Relaxed point defects in Ba2In2Si3O10S (Pca21)

Each is one defect in a periodic cell, named by the atoms that it adds and removes. Nearby atoms may have rearranged, and its site needn't be the most stable one. Unless it was free, the lattice is the bulk crystal's, which may come from another functional.

One O vacancy (Ba16In16O79S8Si24, charge +2), loosely relaxed in r2SCAN:
143
Lattice="0 5.3066 -8.8117 0 -5.3066 -8.8117 -23.1236 0 0" pbc="T T T"
S -15.081 0.005 -16.056
S -3.598 0.029 -16.078
O -20.584 -0.324 -14.854
O -9.092 0.408 -14.768
Ba -6.454 -0.725 -14.561
Ba -17.818 0.707 -14.554
O -0.282 1.292 -14.081
O -11.835 -1.266 -14.025
O -8.882 -2.411 -13.581
Ba -2.245 -0.597 -13.236
In -21.644 0.572 -13.166
Ba -13.706 0.636 -13.188
In -10.082 -0.637 -13.039
O -4.703 0.494 -12.819
Si -4.706 2.085 -12.778
Si -16.28 -2.056 -12.675
O -16.294 -0.461 -12.697
O -17.774 2.602 -12.483
O -6.136 -2.567 -12.439
O -22.856 -0.885 -12.355
O -17.683 -2.821 -12.305
O -11.227 0.937 -12.311
O -6.068 2.812 -12.301
S -19.598 0.038 -11.773
S -8.017 -0.011 -11.696
O -3.532 2.591 -11.676
In -8.081 -2.908 -11.636
In -19.591 -2.408 -11.569
In -8.072 2.425 -11.627
O -3.726 -2.75 -11.525
O -15.265 -2.545 -11.455
In -19.66 2.806 -11.539
O -1.161 -2.739 -11.379
O -15.37 2.796 -11.417
O -12.718 -2.573 -11.297
O -12.78 2.714 -11.333
O -21.663 -3.01 -11.21
O -10.1 -2.191 -11.157
O -10.136 3.128 -11.189
Si -11.271 -3.334 -11.065
Si -22.871 -1.921 -11.121
Si -11.308 1.985 -11.086
O -1.019 2.346 -11.02
Si -2.49 -3.27 -10.589
O -21.573 2.097 -10.612
Si -14.022 -2.031 -10.5
Si -2.543 2.005 -10.519
Si -14.067 3.273 -10.509
O -2.658 0.408 -10.366
O -14.025 -0.433 -10.335
Ba -5.301 -0.75 -10.199
Ba -16.65 0.692 -10.097
Si -22.936 2.557 -9.933
O -7.485 -2.532 -9.65
O -22.913 -1.174 -9.67
O -11.28 -4.062 -9.618
O -11.301 1.269 -9.634
O -18.894 2.405 -9.642
O -7.513 2.752 -9.626
O -19.155 -2.702 -9.523
O -22.963 4.069 -9.418
O -14.256 -2.928 -9.164
O -2.669 -2.419 -9.221
O -14.258 2.376 -9.166
O -2.82 2.947 -9.225
Ba -20.981 -4.653 -8.78
Ba -9.421 -0.656 -8.818
In -1.557 -0.615 -8.758
Ba -20.689 0.353 -8.77
Ba -9.42 4.641 -8.806
In -1.622 4.829 -8.653
In -13.029 -4.682 -8.621
In -13.034 0.624 -8.623
O -0.199 1.534 -8.538
O -18.419 4.834 -8.491
O -6.843 -4.87 -8.374
Si -18.34 3.246 -8.361
Si -6.852 -3.274 -8.345
O -6.839 0.42 -8.34
Si -6.881 2.016 -8.32
Si -18.377 -2.098 -8.217
O -18.286 -0.503 -8.236
O -5.436 -2.507 -8.079
O -0.37 -4.264 -7.965
O -16.994 -2.889 -7.979
O -16.942 2.533 -7.973
O -5.475 2.782 -8.034
O -11.901 -0.96 -7.905
O -11.909 4.343 -7.896
In -3.538 -2.83 -7.267
In -3.565 2.497 -7.251
In -15.041 -2.452 -7.192
S -15.076 -0.016 -7.238
S -3.356 0.06 -7.233
In -15.022 2.881 -7.188
O -7.805 -2.801 -7.061
O -19.333 2.806 -7.089
O -7.839 2.494 -7.046
O -10.373 -2.739 -6.906
O -19.35 -2.566 -6.914
O -21.946 -2.515 -6.928
Si -0.21 2.133 -6.927
O -10.4 2.543 -6.905
O -21.892 2.878 -6.937
O -1.473 -2.137 -6.76
O -1.467 3.126 -6.788
Si -0.293 -3.266 -6.708
O -13.001 -3.138 -6.749
Si -11.829 -1.992 -6.666
O -13.018 2.172 -6.733
Si -11.839 3.313 -6.658
Si -20.55 3.385 -6.18
Si -9.068 -3.3 -6.12
Si -20.649 -2.027 -6.066
Si -9.098 1.994 -6.105
O -20.605 -0.413 -6.012
O -9.104 0.397 -5.939
Ba -6.448 -0.711 -5.748
Ba -17.819 0.743 -5.738
O -0.133 1.002 -5.731
O -4.19 -2.446 -5.31
O -4.111 2.83 -5.264
O -15.669 -2.783 -5.194
O -11.831 -1.264 -5.221
O -15.72 2.523 -5.209
O -8.835 -2.407 -4.779
O -20.393 2.536 -4.803
O -20.694 -2.788 -4.629
In -21.538 0.798 -4.497
Ba -2.243 -0.703 -4.4
Ba -13.693 0.638 -4.374
In -10.082 -0.654 -4.218
O -4.632 0.45 -4.036
Si -4.713 2.047 -3.964
Si -16.312 -2.024 -3.899
O -16.279 -0.425 -3.923
O -11.208 0.934 -3.485
S -19.913 -0.035 -2.863
S -8.004 -0.037 -2.871
O -2.465 0.434 -1.64
O -14.036 -0.435 -1.524
Ba -5.266 -0.744 -1.354
Ba -16.658 0.688 -1.332

One O vacancy (Ba16In16O79S8Si24, charge +1, atomic moments summing to 0.6 μB), loosely relaxed in r2SCAN:
143
Lattice="0 5.3066 -8.8117 0 -5.3066 -8.8117 -23.1236 0 0" pbc="T T T"
S -3.589 0.02 -16.066
S -15.08 -0.026 -16.047
O -9.08 0.412 -14.758
O -20.64 -0.395 -14.746
Ba -6.422 -0.717 -14.562
Ba -17.873 0.683 -14.526
O -11.823 -1.269 -14.041
O -0.26 1.269 -14.026
O -8.869 -2.409 -13.578
O -20.545 2.456 -13.496
Ba -2.18 -0.594 -13.201
Ba -13.719 0.608 -13.182
In -10.085 -0.64 -13.041
In -21.616 0.601 -13.048
O -4.698 0.513 -12.816
Si -4.734 2.105 -12.79
Si -16.283 -2.062 -12.703
O -16.255 -0.466 -12.73
O -17.728 -2.784 -12.485
O -6.096 -2.546 -12.384
O -17.728 2.552 -12.399
O -11.218 0.941 -12.314
O -6.112 2.819 -12.328
O -22.829 -0.843 -12.201
S -19.545 0.012 -11.69
S -8.017 -0.022 -11.69
O -3.603 2.644 -11.675
In -8.078 -2.881 -11.627
O -3.635 -2.691 -11.566
In -19.618 -2.472 -11.615
In -8.082 2.422 -11.618
In -19.634 2.858 -11.524
O -15.362 -2.547 -11.396
O -15.339 2.766 -11.393
O -1.074 -2.733 -11.252
O -12.777 -2.6 -11.32
O -12.762 2.714 -11.319
O -10.138 -2.177 -11.173
O -1.089 2.468 -11.173
O -10.129 3.123 -11.171
Si -11.306 -3.325 -11.077
Si -11.3 1.977 -11.08
Si -22.824 -1.855 -10.943
O -21.623 2.116 -10.859
O -21.55 -2.829 -10.818
Si -2.458 -3.225 -10.551
Si -2.56 2.066 -10.561
Si -14.069 -2.049 -10.495
Si -14.051 3.264 -10.49
O -2.654 0.473 -10.373
O -14.039 -0.449 -10.338
Ba -5.261 -0.736 -10.191
Ba -16.703 0.68 -10.109
Si -22.949 2.654 -10.139
O -11.304 -4.05 -9.629
O -18.879 -2.842 -9.646
O -7.526 -2.527 -9.628
O -11.301 1.243 -9.637
O -7.532 2.764 -9.619
O -22.931 4.164 -9.609
O -22.976 -1.062 -9.522
O -19.025 2.447 -9.539
O -2.819 3.002 -9.26
O -2.706 -2.356 -9.201
O -14.254 -2.933 -9.145
O -14.235 2.37 -9.147
Ba -20.954 -4.657 -8.803
Ba -9.422 -0.646 -8.809
O -0.216 1.677 -8.779
Ba -9.419 4.668 -8.809
In -1.608 -0.527 -8.676
Ba -20.747 0.409 -8.731
In -1.578 4.837 -8.676
In -13.046 -4.7 -8.623
In -13.043 0.601 -8.624
O -6.858 -4.863 -8.371
O -6.845 0.431 -8.356
O -18.421 4.819 -8.351
Si -6.859 -3.267 -8.338
Si -18.345 -2.159 -8.273
O -18.326 -0.561 -8.286
Si -6.872 2.028 -8.326
Si -18.381 3.228 -8.255
O -5.435 -2.514 -8.107
O -5.464 2.791 -8.062
O -16.964 2.492 -7.968
O -0.353 -4.287 -7.914
O -16.971 -2.905 -7.87
O -11.895 -0.972 -7.902
O -11.899 4.334 -7.91
In -3.544 -2.851 -7.262
In -3.542 2.55 -7.268
In -15.031 -2.468 -7.163
S -15.081 -0.03 -7.244
S -3.453 0.096 -7.232
In -15.031 2.846 -7.179
O -19.426 -2.674 -7.078
Si -0.201 2.149 -7.148
O -21.858 2.863 -7.079
O -7.786 -2.792 -7.034
O -7.808 2.495 -7.03
O -10.36 -2.746 -6.914
O -21.989 -2.497 -6.876
O -10.373 2.557 -6.917
O -19.299 2.782 -6.922
O -1.416 3.196 -6.905
Si -0.304 -3.288 -6.653
O -12.989 -3.154 -6.738
O -1.525 -2.196 -6.697
Si -11.82 -2.007 -6.666
O -12.993 2.149 -6.741
Si -11.831 3.302 -6.671
O -0.212 0.837 -6.219
Si -9.06 -3.296 -6.11
Si -20.616 -2.077 -6.113
Si -9.081 2.002 -6.107
Si -20.624 3.316 -6.109
O -20.489 -0.472 -6.046
O -9.101 0.404 -5.942
Ba -6.43 -0.682 -5.741
Ba -17.845 0.675 -5.719
O -4.241 -2.429 -5.329
O -4.114 2.85 -5.276
O -15.643 -2.8 -5.161
O -11.816 -1.276 -5.222
O -15.618 2.494 -5.178
O -8.853 -2.404 -4.766
O -20.653 2.424 -4.75
In -21.719 0.525 -4.539
Ba -2.176 -0.678 -4.431
Ba -13.712 0.604 -4.37
In -10.081 -0.642 -4.219
O -4.613 0.479 -4.006
Si -4.674 2.076 -3.952
Si -16.287 -2.052 -3.865
O -16.262 -0.454 -3.895
O -11.22 0.937 -3.493
S -19.769 -0.007 -2.883
S -8.016 -0.009 -2.87
O -2.5 0.481 -1.598
O -14.027 -0.445 -1.52
Ba -5.237 -0.715 -1.359
Ba -16.733 0.66 -1.299

One S vacancy (Ba16In16O80S7Si24, charge +2), loosely relaxed in r2SCAN:
143
Lattice="0 5.3066 -8.8117 0 -5.3066 -8.8117 -23.1236 0 0" pbc="T T T"
S -3.543 -0.039 -16.279
S -15.125 0.045 -16.099
O -9.136 0.408 -14.777
Ba -6.436 -0.758 -14.589
Ba -17.86 0.769 -14.647
O -20.564 -0.438 -14.486
O -11.859 -1.221 -14.04
O -0.334 1.056 -13.97
O -8.841 -2.406 -13.61
O -20.287 2.314 -13.527
Ba -2.353 -0.696 -13.312
Ba -13.686 0.732 -13.234
In -10.087 -0.637 -13.044
In -21.671 0.733 -13.026
O -16.247 -0.277 -12.758
O -4.715 0.421 -12.822
Si -4.708 2.019 -12.777
Si -16.348 -1.87 -12.72
O -17.884 -2.38 -12.473
O -11.232 0.936 -12.275
O -17.685 2.441 -12.316
O -6.085 2.763 -12.35
O -6.043 -2.56 -12.245
O -3.502 -2.73 -11.678
O -21.618 -0.918 -11.701
S -8.003 -0.041 -11.712
In -8.074 2.399 -11.658
In -8.072 -2.877 -11.643
In -19.789 -2.509 -11.643
O -3.6 2.491 -11.603
In -19.546 3.03 -11.597
O -15.25 2.784 -11.541
O -12.83 -2.578 -11.362
O -15.435 -2.419 -11.434
O -1.013 -2.28 -11.399
O -1.038 2.381 -11.313
O -12.722 2.773 -11.287
O -10.169 -2.167 -11.227
O -21.532 2.068 -11.185
O -10.103 3.124 -11.175
Si -11.344 -3.301 -11.118
Si -11.28 1.995 -11.06
Si -22.764 3.203 -11.097
O -21.756 -3.339 -11.022
Si -22.617 -1.963 -10.846
Si -2.268 -3.135 -10.672
Si -2.43 1.961 -10.571
Si -14.103 -1.987 -10.536
Si -14.049 3.308 -10.529
O -2.459 0.373 -10.351
O -14.046 -0.395 -10.333
Ba -5.22 -0.768 -10.174
Ba -16.618 0.77 -10.079
O -11.34 -4.003 -9.658
O -19.23 -2.494 -9.661
O -7.521 2.753 -9.661
O -22.766 3.967 -9.676
O -7.57 -2.564 -9.628
O -11.303 1.292 -9.601
O -19.053 2.48 -9.636
O -22.767 -1.342 -9.37
O -2.594 -2.401 -9.257
O -2.627 2.902 -9.26
O -14.316 -2.902 -9.205
O -14.329 2.415 -9.192
Ba -20.954 -4.667 -8.773
Ba -9.427 -0.664 -8.827
Ba -9.431 4.653 -8.84
In -1.471 4.709 -8.8
Ba -20.98 0.661 -8.705
In -13.053 -4.64 -8.641
In -1.498 -0.619 -8.605
In -13.048 0.672 -8.617
O -6.887 -4.908 -8.382
Si -6.886 -3.31 -8.352
O -6.878 0.393 -8.393
Si -6.879 1.99 -8.372
O -18.464 4.865 -8.398
Si -18.47 -1.925 -8.33
O -18.454 -0.328 -8.297
Si -18.461 3.268 -8.319
O -17.062 -2.703 -8.126
O -5.449 -2.577 -8.124
O -5.441 2.714 -8.137
O -17.054 2.556 -7.955
O -11.93 -0.916 -7.894
O -11.938 4.38 -7.917
O -0.28 -4.508 -7.826
O -0.301 0.932 -7.829
In -3.537 -2.905 -7.311
In -15.1 -2.384 -7.261
In -3.545 2.409 -7.304
S -3.516 -0.054 -7.248
S -15.127 0.056 -7.244
In -15.089 2.913 -7.194
O -7.815 -2.821 -7.051
O -19.415 -2.516 -7.077
O -7.83 2.481 -7.089
O -19.499 2.826 -7.076
O -10.408 -2.731 -6.917
O -10.41 2.59 -6.904
O -13.056 -3.09 -6.786
O -13.053 2.225 -6.756
O -22.059 2.875 -6.796
O -21.957 -2.734 -6.72
O -1.485 -2.343 -6.7
Si -11.856 -1.968 -6.675
O -1.56 3.05 -6.705
Si -11.855 3.355 -6.672
Si -0.312 -3.462 -6.604
Si -0.335 1.988 -6.603
Si -9.098 -3.301 -6.129
Si -20.63 -2.088 -6.055
Si -9.094 2.007 -6.137
O -9.137 0.41 -5.976
Si -20.688 3.298 -6.041
O -20.681 -0.496 -5.886
Ba -6.395 -0.74 -5.76
Ba -17.922 0.811 -5.737
O -15.801 -2.733 -5.296
O -4.179 -2.557 -5.322
O -4.272 2.762 -5.341
O -11.867 -1.271 -5.213
O -0.292 1.248 -5.156
O -15.782 2.607 -5.196
O -8.88 -2.408 -4.787
O -20.507 2.318 -4.757
Ba -2.189 -0.735 -4.411
Ba -13.741 0.659 -4.398
In -10.096 -0.629 -4.244
In -21.687 0.54 -4.212
Si -16.32 -2.046 -3.912
O -16.376 -0.449 -3.912
O -4.65 0.429 -3.938
Si -4.68 2.026 -3.94
O -22.69 -1.147 -3.579
O -11.276 0.941 -3.517
S -8.03 -0.013 -2.914
S -19.524 0.102 -2.871
O -2.051 0.581 -1.765
O -14.079 -0.401 -1.548
Ba -5.289 -0.773 -1.396
Ba -16.669 0.731 -1.306

One S vacancy (Ba16In16O80S7Si24, charge -2), loosely relaxed in r2SCAN:
143
Lattice="0 5.3066 -8.8117 0 -5.3066 -8.8117 -23.1236 0 0" pbc="T T T"
S -15.172 0.025 -16.147
S -3.585 -0.009 -16.009
O -20.553 -0.45 -14.895
O -9.109 0.38 -14.73
Ba -18.027 0.716 -14.59
Ba -6.368 -0.741 -14.497
O -11.801 -1.339 -14.025
O -0.446 1.116 -13.952
O -8.891 -2.45 -13.534
Ba -13.738 0.583 -13.259
Ba -2.096 -0.728 -13.159
In -10.087 -0.674 -13.008
In -21.517 0.628 -13.022
O -17.642 -2.694 -12.795
Si -16.206 -1.98 -12.803
O -16.23 -0.378 -12.794
O -4.714 0.43 -12.693
Si -4.711 2.027 -12.679
O -17.588 2.334 -12.377
O -6.151 -2.554 -12.301
O -22.739 -0.96 -12.25
O -11.22 0.92 -12.314
O -6.088 2.756 -12.189
In -19.682 2.775 -11.9
In -19.443 -1.803 -11.764
S -8.015 -0.046 -11.655
In -8.102 -2.908 -11.571
In -8.076 2.404 -11.558
O -3.582 2.552 -11.572
O -3.715 -2.744 -11.517
O -15.41 -2.464 -11.402
O -15.308 2.858 -11.385
O -1.195 -2.733 -11.297
O -12.822 -2.639 -11.3
O -12.751 2.704 -11.328
O -21.729 -3.229 -11.17
O -10.177 -2.193 -11.164
O -1.062 2.585 -11.201
O -10.138 3.107 -11.161
Si -11.347 -3.344 -11.061
Si -22.814 -2.042 -11.056
Si -11.306 1.955 -11.079
Si -22.788 3.456 -10.956
O -21.547 2.459 -10.757
Si -2.505 -3.265 -10.518
Si -14.11 -2.019 -10.502
Si -2.416 2.047 -10.503
Si -14.018 3.311 -10.498
O -13.984 -0.422 -10.365
O -2.47 0.449 -10.315
Ba -16.745 0.743 -10.213
Ba -5.153 -0.732 -10.122
O -18.505 -2.7 -9.906
O -18.825 2.429 -9.817
O -11.324 -4.038 -9.599
O -22.857 -1.339 -9.584
O -11.3 1.227 -9.635
O -22.979 4.312 -9.599
O -7.626 -2.607 -9.549
O -7.661 2.69 -9.513
O -2.732 -2.369 -9.177
O -2.744 2.952 -9.188
O -14.326 -2.876 -9.138
O -14.199 2.431 -9.146
Ba -20.951 -4.594 -8.928
Ba -20.93 0.663 -8.898
Ba -9.418 -0.65 -8.788
Ba -9.432 4.681 -8.791
In -13.084 -4.661 -8.595
In -1.463 -0.654 -8.615
In -13.055 0.604 -8.611
Si -18.435 -1.957 -8.472
O -18.324 -0.358 -8.463
In -1.537 4.769 -8.544
Si -18.425 3.191 -8.436
O -18.444 4.794 -8.449
O -6.875 -4.932 -8.338
Si -6.869 -3.334 -8.301
O -6.875 0.367 -8.326
Si -6.874 1.966 -8.286
O -5.437 -2.599 -8.123
O -5.437 2.697 -8.133
O -11.875 -0.967 -7.888
O -0.37 0.947 -7.906
O -17.025 2.516 -7.909
O -11.899 4.371 -7.865
O -0.334 -4.281 -7.833
O -19.956 -2.239 -7.823
O -17.269 -2.707 -7.591
S -15.111 -0.002 -7.269
O -19.542 2.666 -7.301
In -3.53 -2.867 -7.205
In -15.186 -2.467 -7.191
S -3.557 -0.044 -7.23
In -3.532 2.397 -7.24
In -15.076 2.86 -7.22
O -7.744 -2.866 -6.955
O -10.335 -2.749 -6.9
O -7.713 2.42 -6.915
O -10.302 2.593 -6.937
O -22.065 2.822 -6.918
O -12.987 -3.165 -6.788
O -12.935 2.114 -6.801
O -1.521 -2.207 -6.67
Si -11.822 -2.029 -6.674
Si -0.314 1.972 -6.655
O -1.541 3.077 -6.73
Si -11.803 3.279 -6.68
Si -0.331 -3.355 -6.509
O -22.033 -2.566 -6.451
Si -20.613 -1.793 -6.355
O -20.823 -0.196 -6.206
Si -20.655 3.26 -6.224
Si -9.058 -3.328 -6.071
Si -9.061 1.979 -6.076
O -9.143 0.382 -5.924
Ba -6.369 -0.746 -5.693
Ba -18.112 0.643 -5.746
O -4.306 -2.543 -5.262
O -19.55 -2.35 -5.297
O -4.264 2.75 -5.272
O -11.814 -1.319 -5.217
O -0.301 1.257 -5.206
O -15.258 2.677 -5.153
O -15.472 -2.777 -5.147
O -20.413 2.415 -4.869
O -8.856 -2.442 -4.725
Ba -2.072 -0.687 -4.371
Ba -13.757 0.569 -4.402
In -10.095 -0.673 -4.193
In -21.591 0.727 -4.183
O -16.335 -0.498 -3.986
Si -16.271 -2.096 -3.896
O -4.719 0.428 -3.906
Si -4.752 2.024 -3.897
O -22.741 -0.918 -3.468
O -11.246 0.902 -3.462
S -19.575 -0.078 -2.912
S -8.017 -0.048 -2.849
O -13.936 -0.397 -1.553
O -2.564 0.454 -1.498
Ba -16.858 0.637 -1.46
Ba -5.14 -0.75 -1.315

One S vacancy (Ba16In16O80S7Si24, charge +1, atomic moments summing to 0.5 μB), relaxed in r2SCAN:
143
Lattice="0 5.3066 -8.8117 0 -5.3066 -8.8117 -23.1236 0 0" pbc="T T T"
S -15.125 0.032 -16.104
S -3.514 -0.048 -16.126
O -9.118 0.399 -14.768
Ba -17.872 0.777 -14.661
Ba -6.382 -0.756 -14.553
O -20.587 -0.402 -14.587
O -0.361 1.206 -14.072
O -11.837 -1.249 -14.037
O -8.873 -2.419 -13.588
O -20.358 2.333 -13.587
Ba -2.198 -0.713 -13.206
Ba -13.703 0.685 -13.229
In -21.721 0.728 -13.091
In -10.076 -0.638 -13.037
O -16.297 -0.342 -12.759
O -4.677 0.418 -12.77
Si -16.295 -1.94 -12.73
Si -4.69 2.014 -12.738
O -17.752 -2.612 -12.466
O -6.106 -2.565 -12.362
O -17.704 2.448 -12.384
O -11.231 0.93 -12.288
O -6.083 2.751 -12.341
O -22.669 -0.859 -12.228
S -8.008 -0.031 -11.694
In -8.072 -2.897 -11.634
In -19.65 -2.126 -11.646
In -8.06 2.408 -11.63
In -19.581 3.016 -11.636
O -3.663 -2.804 -11.53
O -3.618 2.514 -11.548
O -15.295 2.788 -11.487
O -15.351 -2.437 -11.446
O -1.127 -2.664 -11.308
O -12.773 -2.568 -11.328
O -1.065 2.442 -11.311
O -12.74 2.745 -11.304
O -10.132 -2.184 -11.185
O -21.566 2.077 -11.214
O -10.111 3.116 -11.172
Si -11.309 -3.316 -11.086
O -21.636 -3.075 -11.132
Si -11.288 1.984 -11.067
Si -22.77 3.238 -11.087
Si -22.805 -1.935 -11.023
Si -2.432 -3.291 -10.551
Si -14.058 -1.984 -10.519
Si -2.428 1.968 -10.549
Si -14.052 3.304 -10.527
O -2.457 0.373 -10.362
O -14.022 -0.389 -10.337
Ba -5.209 -0.77 -10.164
Ba -16.658 0.761 -10.092
O -18.993 -2.695 -9.697
O -19.019 2.472 -9.669
O -11.318 -4.03 -9.633
O -7.516 -2.559 -9.633
O -22.827 -1.229 -9.568
O -11.299 1.274 -9.612
O -7.508 2.755 -9.63
O -22.774 3.961 -9.641
O -14.282 -2.888 -9.184
O -2.679 -2.428 -9.198
O -14.291 2.413 -9.184
O -2.629 2.868 -9.21
Ba -20.945 -4.579 -8.855
Ba -9.407 -0.667 -8.817
Ba -9.407 4.643 -8.821
Ba -20.986 0.694 -8.731
In -1.458 4.646 -8.681
In -13.058 -4.663 -8.641
In -1.504 -0.631 -8.609
In -13.044 0.658 -8.609
O -6.863 -4.903 -8.369
O -18.463 -0.387 -8.383
O -6.864 0.406 -8.369
Si -18.446 3.27 -8.35
O -18.464 4.866 -8.422
Si -6.87 -3.306 -8.337
Si -18.427 -1.983 -8.343
Si -6.861 2.003 -8.337
O -5.449 -2.567 -8.063
O -5.433 2.737 -8.076
O -17.027 -2.726 -7.988
O -17.04 2.555 -7.971
O -0.307 -4.388 -7.939
O -11.913 -0.931 -7.888
O -11.917 4.372 -7.906
O -0.31 0.91 -7.81
In -3.537 -2.914 -7.259
S -15.127 0.043 -7.254
S -3.545 -0.032 -7.264
In -15.063 -2.392 -7.224
In -3.523 2.413 -7.25
In -15.071 2.9 -7.214
O -7.827 -2.821 -7.057
O -19.449 -2.519 -7.128
O -7.813 2.486 -7.05
O -19.478 2.823 -7.11
O -10.398 -2.74 -6.901
O -10.389 2.579 -6.913
O -13.034 -3.106 -6.761
O -21.98 -2.597 -6.827
O -1.483 -2.219 -6.789
O -13.024 2.197 -6.764
O -22.008 2.822 -6.819
Si -0.319 -3.354 -6.7
Si -11.845 -1.977 -6.663
O -1.496 3.078 -6.721
Si -11.84 3.334 -6.673
Si -0.298 1.979 -6.599
Si -9.09 -3.31 -6.116
Si -20.643 -2.037 -6.102
Si -9.087 2 -6.121
Si -20.657 3.315 -6.067
O -9.125 0.401 -5.961
O -20.642 -0.447 -5.902
Ba -6.388 -0.756 -5.741
Ba -17.937 0.803 -5.72
O -4.151 -2.549 -5.275
O -4.161 2.762 -5.266
O -15.712 -2.766 -5.246
O -11.844 -1.264 -5.209
O -15.669 2.589 -5.208
O -0.26 1.264 -5.143
O -8.866 -2.419 -4.774
O -20.406 2.396 -4.755
Ba -2.162 -0.715 -4.401
Ba -13.732 0.656 -4.396
In -10.079 -0.638 -4.224
In -21.619 0.643 -4.179
O -4.683 0.409 -3.96
Si -16.312 -2.054 -3.91
O -16.36 -0.458 -3.928
Si -4.708 2.006 -3.927
O -22.693 -1.041 -3.516
O -11.248 0.935 -3.494
S -8.017 -0.029 -2.883
S -19.557 0.085 -2.845
O -14.05 -0.404 -1.557
O -2.361 0.414 -1.602
Ba -5.209 -0.763 -1.363
Ba -16.743 0.783 -1.338

One S vacancy (Ba16In16O80S7Si24, charge -1, atomic moments summing to 0.7 μB), relaxed in r2SCAN:
143
Lattice="0 5.3066 -8.8117 0 -5.3066 -8.8117 -23.1236 0 0" pbc="T T T"
S -15.132 0.031 -16.116
S -3.567 -0.047 -16.056
O -20.565 -0.436 -14.913
O -9.11 0.395 -14.75
Ba -17.998 0.764 -14.633
Ba -6.37 -0.744 -14.525
O -11.809 -1.281 -14.039
O -0.279 1.174 -14.012
O -8.892 -2.431 -13.554
Ba -2.151 -0.695 -13.21
Ba -13.725 0.633 -13.236
In -10.08 -0.646 -13.022
In -21.548 0.504 -13.034
Si -16.26 -1.942 -12.756
O -16.264 -0.34 -12.796
O -4.717 0.43 -12.719
Si -4.709 2.027 -12.703
O -17.705 -2.632 -12.594
O -17.673 2.467 -12.494
O -6.145 -2.56 -12.353
O -22.867 -1.034 -12.339
O -11.225 0.937 -12.305
O -6.081 2.763 -12.222
In -19.569 -1.784 -11.685
S -8.011 -0.03 -11.676
In -19.586 2.999 -11.685
In -8.092 -2.897 -11.599
In -8.075 2.416 -11.584
O -3.573 2.54 -11.591
O -3.728 -2.783 -11.505
O -15.389 -2.397 -11.394
O -15.353 2.822 -11.398
O -1.19 -2.835 -11.3
O -12.798 -2.595 -11.337
O -12.774 2.717 -11.329
O -21.691 -3.168 -11.188
O -10.158 -2.175 -11.172
O -1.04 2.535 -11.243
O -10.144 3.132 -11.178
Si -11.329 -3.321 -11.086
Si -22.865 -2.056 -11.096
Si -11.312 1.984 -11.081
O -21.511 2.331 -10.969
Si -22.755 3.384 -11.011
Si -2.515 -3.321 -10.52
Si -14.067 -1.983 -10.509
Si -2.406 2.016 -10.539
Si -14.057 3.306 -10.511
O -13.971 -0.387 -10.352
O -2.464 0.418 -10.361
Ba -5.172 -0.743 -10.144
Ba -16.726 0.709 -10.145
O -18.83 2.42 -9.769
O -18.851 -2.738 -9.726
O -11.321 -4.031 -9.631
O -7.587 -2.58 -9.585
O -22.877 -1.306 -9.649
O -11.297 1.271 -9.629
O -7.62 2.714 -9.552
O -22.872 4.158 -9.594
O -14.262 -2.867 -9.161
O -2.72 -2.411 -9.187
O -14.235 2.431 -9.155
O -2.701 2.904 -9.208
Ba -20.95 -4.515 -8.882
Ba -20.954 0.647 -8.858
Ba -9.41 -0.64 -8.808
Ba -9.419 4.677 -8.807
In -13.071 -4.669 -8.634
In -1.487 -0.66 -8.647
In -13.04 0.643 -8.607
In -1.498 4.688 -8.606
O -6.873 -4.919 -8.364
O -18.41 -0.408 -8.382
Si -18.403 3.208 -8.397
O -18.432 4.804 -8.44
Si -6.866 -3.322 -8.325
Si -18.421 -2.007 -8.346
O -6.874 0.382 -8.345
Si -6.872 1.98 -8.306
O -5.435 -2.59 -8.119
O -5.435 2.709 -8.12
O -0.356 -4.337 -7.889
O -11.878 -0.937 -7.887
O -0.34 0.902 -7.898
O -17.008 2.517 -7.911
O -11.896 4.376 -7.894
O -17.059 -2.751 -7.825
S -15.108 0.027 -7.271
S -3.545 -0.045 -7.258
O -19.51 2.679 -7.264
In -3.537 -2.908 -7.229
O -19.556 -2.49 -7.22
In -15.065 -2.42 -7.196
In -3.526 2.396 -7.25
In -15.055 2.887 -7.201
O -7.759 -2.849 -6.994
O -7.744 2.448 -6.96
O -10.339 -2.729 -6.912
O -10.33 2.596 -6.933
O -22.027 2.769 -6.928
O -12.98 -3.139 -6.78
O -22.059 -2.478 -6.811
O -12.964 2.163 -6.778
O -1.539 -2.249 -6.691
Si -11.811 -1.998 -6.674
Si -0.299 1.947 -6.661
O -1.511 3.056 -6.749
Si -11.808 3.316 -6.681
Si -0.315 -3.351 -6.61
Si -20.651 3.27 -6.215
Si -9.058 -3.314 -6.092
Si -20.68 -1.953 -6.125
Si -9.07 1.993 -6.092
O -20.655 -0.352 -5.979
O -9.136 0.396 -5.942
Ba -6.374 -0.748 -5.718
Ba -18.018 0.791 -5.704
O -4.281 -2.55 -5.282
O -4.211 2.755 -5.269
O -15.52 -2.742 -5.173
O -11.816 -1.294 -5.216
O -0.267 1.222 -5.217
O -15.458 2.625 -5.16
O -20.333 -2.835 -4.812
O -20.404 2.452 -4.843
O -8.851 -2.428 -4.746
Ba -2.089 -0.694 -4.391
Ba -13.747 0.614 -4.396
In -10.083 -0.651 -4.208
In -21.583 0.74 -4.165
O -16.301 -0.442 -3.954
Si -16.275 -2.041 -3.91
O -4.711 0.417 -3.945
Si -4.741 2.013 -3.917
O -22.719 -0.913 -3.461
O -11.239 0.932 -3.493
S -8.014 -0.036 -2.864
S -19.518 0.075 -2.868
O -13.993 -0.401 -1.564
O -2.558 0.393 -1.515
Ba -16.829 0.796 -1.377
Ba -5.16 -0.762 -1.338
